Relaxed structures: Co4N

In Co4N, one Co atom in 32 (12-fold site) was replaced by Cd or Sn. All runs used one cell of 40 atoms, in which the atoms and the lattice relaxed.

Cd substituting for Co (12-fold site) in Co4N (Pm-3m), 1 in 32, spin-polarized, relaxed in r2SCAN:
{"group": "Pm-3m", "cell": {"a": 7.436}, "sites": [["Cd", "1a", 0, 0, 0], ["Co", "1b", 0.5, 0.5, 0.5], ["Co", "3c", 0, 0.5, 0.5], ["Co", "3d", 0, 0, 0.5], ["Co", "12i", 0, 0.2592, 0.2592], ["Co", "12j", 0.2514, 0.2514, 0.5], ["N", "8g", 0.2495, 0.2495, 0.2495]]}

Cd substituting for Co (12-fold site) in Co4N (Pm-3m), 1 in 32, spin-polarized, relaxed in PBEsol:
{"group": "Pm-3m", "cell": {"a": 7.366}, "sites": [["Cd", "1a", 0, 0, 0], ["Co", "1b", 0.5, 0.5, 0.5], ["Co", "3c", 0, 0.5, 0.5], ["Co", "3d", 0, 0, 0.5], ["Co", "12i", 0, 0.263, 0.263], ["Co", "12j", 0.2508, 0.2508, 0.5], ["N", "8g", 0.2489, 0.2489, 0.2489]]}

Sn substituting for Co (12-fold site) in Co4N (Pm-3m), 1 in 32, spin-polarized, relaxed in r2SCAN:
{"group": "Pm-3m", "cell": {"a": 7.442}, "sites": [["Co", "1b", 0.5, 0.5, 0.5], ["Co", "3c", 0, 0.5, 0.5], ["Co", "3d", 0, 0, 0.5], ["Co", "12i", 0, 0.2547, 0.2547], ["Co", "12j", 0.2522, 0.2522, 0.5], ["N", "8g", 0.2507, 0.2507, 0.2507], ["Sn", "1a", 0, 0, 0]]}

Sn substituting for Co (12-fold site) in Co4N (Pm-3m), 1 in 32, spin-polarized, relaxed in PBEsol:
{"group": "Pm-3m", "cell": {"a": 7.369}, "sites": [["Co", "1b", 0.5, 0.5, 0.5], ["Co", "3c", 0, 0.5, 0.5], ["Co", "3d", 0, 0, 0.5], ["Co", "12i", 0, 0.2585, 0.2585], ["Co", "12j", 0.2505, 0.2505, 0.5], ["N", "8g", 0.2505, 0.2505, 0.2505], ["Sn", "1a", 0, 0, 0]]}
